Relaxed structures: Sc2HfIr9

One point defect at a time was put into Sc2HfIr9: Sc vacancy; N interstitial; B interstitial. The perfect cell has 24 atoms. Its lattice was held, and the atoms relaxed.

Sc2HfIr9 (P4/mmm), relaxed in r2SCAN+D3(BJ):
{"group": "P4/mmm", "cell": {"a": 3.913, "c": 11.724}, "sites": [["Hf", "1a", 0, 0, 0], ["Ir", "1c", 0.5, 0.5, 0], ["Ir", "2e", 0, 0.5, 0.5], ["Ir", "2h", 0.5, 0.5, 0.334], ["Ir", "4i", 0, 0.5, 0.1672], ["Sc", "2g", 0, 0, 0.334]]}

A neutral Sc vacancy in Sc2HfIr9 (P4/mmm), 24-atom cell, relaxed in r2SCAN:
{"group": "I4mm", "cell": {"a": 5.555, "c": 23.545}, "sites": [["Hf", "2a", 0, 0, 0.5056], ["Hf", "2a", 0, 0, 0.9985], ["Ir", "4b", 0, 0.5, 0.0011], ["Ir", "4b", 0, 0.5, 0.1669], ["Ir", "4b", 0, 0.5, 0.3322], ["Ir", "8c", 0.2344, 0.2344, 0.2454], ["Ir", "8c", 0.2372, 0.2372, 0.0875], ["Ir", "8c", 0.25, 0.25, 0.9168], ["Sc", "2a", 0, 0, 0.3349], ["Sc", "2a", 0, 0, 0.6673], ["Sc", "2a", 0, 0, 0.8276]]}

A neutral Sc vacancy in Sc2HfIr9 (P4/mmm), 24-atom cell, relaxed in PBEsol:
{"group": "I4mm", "cell": {"a": 5.527, "c": 23.405}, "sites": [["Hf", "2a", 0, 0, 0.5054], ["Hf", "2a", 0, 0, 0.9987], ["Ir", "4b", 0, 0.5, 0.0011], ["Ir", "4b", 0, 0.5, 0.167], ["Ir", "4b", 0, 0.5, 0.3321], ["Ir", "8c", 0.235, 0.235, 0.2456], ["Ir", "8c", 0.2377, 0.2377, 0.0876], ["Ir", "8c", 0.2499, 0.2499, 0.4166], ["Sc", "2a", 0, 0, 0.3346], ["Sc", "2a", 0, 0, 0.6674], ["Sc", "2a", 0, 0, 0.8279]]}

A neutral Sc vacancy in Sc2HfIr9 (P4/mmm), 24-atom cell, relaxed in r2SCAN+D3(BJ):
{"group": "I4mm", "cell": {"a": 5.534, "c": 23.447}, "sites": [["Hf", "2a", 0, 0, 0.5055], ["Hf", "2a", 0, 0, 0.9986], ["Ir", "4b", 0, 0.5, 0.0011], ["Ir", "4b", 0, 0.5, 0.1669], ["Ir", "4b", 0, 0.5, 0.3321], ["Ir", "8c", 0.2348, 0.2348, 0.2454], ["Ir", "8c", 0.2375, 0.2375, 0.0876], ["Ir", "8c", 0.25, 0.25, 0.9167], ["Sc", "2a", 0, 0, 0.3348], ["Sc", "2a", 0, 0, 0.6674], ["Sc", "2a", 0, 0, 0.8277]]}

A neutral N interstitial in Sc2HfIr9 (P4/mmm), 24-atom cell, relaxed in r2SCAN:
{"group": "I4mm", "cell": {"a": 5.555, "c": 23.545}, "sites": [["Hf", "4b", 0, 0.5, 0.4957], ["Ir", "2a", 0, 0, 0.1716], ["Ir", "2a", 0, 0, 0.333], ["Ir", "2a", 0, 0, 0.4997], ["Ir", "2a", 0, 0, 0.6668], ["Ir", "2a", 0, 0, 0.8332], ["Ir", "2a", 0, 0, 0.9969], ["Ir", "8c", 0.2428, 0.2428, 0.5831], ["Ir", "8c", 0.2482, 0.2482, 0.7507], ["Ir", "8c", 0.2493, 0.2493, 0.4156], ["N", "2a", 0, 0, 0.0871], ["Sc", "4b", 0, 0.5, 0.1706], ["Sc", "4b", 0, 0.5, 0.3326]]}

A neutral N interstitial in Sc2HfIr9 (P4/mmm), 24-atom cell, relaxed in PBEsol:
{"group": "I4mm", "cell": {"a": 5.527, "c": 23.405}, "sites": [["Hf", "4b", 0, 0.5, 0.496], ["Ir", "2a", 0, 0, 0.1716], ["Ir", "2a", 0, 0, 0.3329], ["Ir", "2a", 0, 0, 0.4997], ["Ir", "2a", 0, 0, 0.6669], ["Ir", "2a", 0, 0, 0.8332], ["Ir", "2a", 0, 0, 0.9968], ["Ir", "8c", 0.2427, 0.2427, 0.5833], ["Ir", "8c", 0.2482, 0.2482, 0.7507], ["Ir", "8c", 0.2492, 0.2492, 0.4154], ["N", "2a", 0, 0, 0.0866], ["Sc", "4b", 0, 0.5, 0.1705], ["Sc", "4b", 0, 0.5, 0.3326]]}

A neutral N interstitial in Sc2HfIr9 (P4/mmm), 24-atom cell, relaxed in r2SCAN+D3(BJ):
{"group": "I4mm", "cell": {"a": 5.534, "c": 23.447}, "sites": [["Hf", "4b", 0, 0.5, 0.4958], ["Ir", "2a", 0, 0, 0.1716], ["Ir", "2a", 0, 0, 0.333], ["Ir", "2a", 0, 0, 0.4997], ["Ir", "2a", 0, 0, 0.6669], ["Ir", "2a", 0, 0, 0.8332], ["Ir", "2a", 0, 0, 0.9969], ["Ir", "8c", 0.2427, 0.2427, 0.5832], ["Ir", "8c", 0.2483, 0.2483, 0.7507], ["Ir", "8c", 0.2493, 0.2493, 0.4155], ["N", "2a", 0, 0, 0.0869], ["Sc", "4b", 0, 0.5, 0.1706], ["Sc", "4b", 0, 0.5, 0.3326]]}

A neutral B interstitial in Sc2HfIr9 (P4/mmm), 24-atom cell, relaxed in r2SCAN:
{"group": "I4mm", "cell": {"a": 5.555, "c": 23.545}, "sites": [["B", "2a", 0, 0, 0.0857], ["Hf", "4b", 0, 0.5, 0.4975], ["Ir", "2a", 0, 0, 0.1729], ["Ir", "2a", 0, 0, 0.3319], ["Ir", "2a", 0, 0, 0.4985], ["Ir", "2a", 0, 0, 0.6676], ["Ir", "2a", 0, 0, 0.8343], ["Ir", "2a", 0, 0, 0.9964], ["Ir", "8c", 0.2399, 0.2399, 0.5831], ["Ir", "8c", 0.2467, 0.2467, 0.7508], ["Ir", "8c", 0.2484, 0.2484, 0.4156], ["Sc", "4b", 0, 0.5, 0.1689], ["Sc", "4b", 0, 0.5, 0.3329]]}

A neutral B interstitial in Sc2HfIr9 (P4/mmm), 24-atom cell, relaxed in PBEsol:
{"group": "I4mm", "cell": {"a": 5.527, "c": 23.405}, "sites": [["B", "2a", 0, 0, 0.0855], ["Hf", "4b", 0, 0.5, 0.4976], ["Ir", "2a", 0, 0, 0.173], ["Ir", "2a", 0, 0, 0.3319], ["Ir", "2a", 0, 0, 0.4984], ["Ir", "2a", 0, 0, 0.6679], ["Ir", "2a", 0, 0, 0.8343], ["Ir", "2a", 0, 0, 0.996], ["Ir", "8c", 0.2396, 0.2396, 0.5833], ["Ir", "8c", 0.2468, 0.2468, 0.7509], ["Ir", "8c", 0.2483, 0.2483, 0.4153], ["Sc", "4b", 0, 0.5, 0.1689], ["Sc", "4b", 0, 0.5, 0.3329]]}

A neutral B interstitial in Sc2HfIr9 (P4/mmm), 24-atom cell, relaxed in r2SCAN+D3(BJ):
{"group": "I4mm", "cell": {"a": 5.534, "c": 23.447}, "sites": [["B", "2a", 0, 0, 0.0856], ["Hf", "4b", 0, 0.5, 0.4975], ["Ir", "2a", 0, 0, 0.1728], ["Ir", "2a", 0, 0, 0.332], ["Ir", "2a", 0, 0, 0.4985], ["Ir", "2a", 0, 0, 0.6677], ["Ir", "2a", 0, 0, 0.8342], ["Ir", "2a", 0, 0, 0.9963], ["Ir", "8c", 0.2399, 0.2399, 0.5832], ["Ir", "8c", 0.2469, 0.2469, 0.7508], ["Ir", "8c", 0.2484, 0.2484, 0.4155], ["Sc", "4b", 0, 0.5, 0.1689], ["Sc", "4b", 0, 0.5, 0.3329]]}
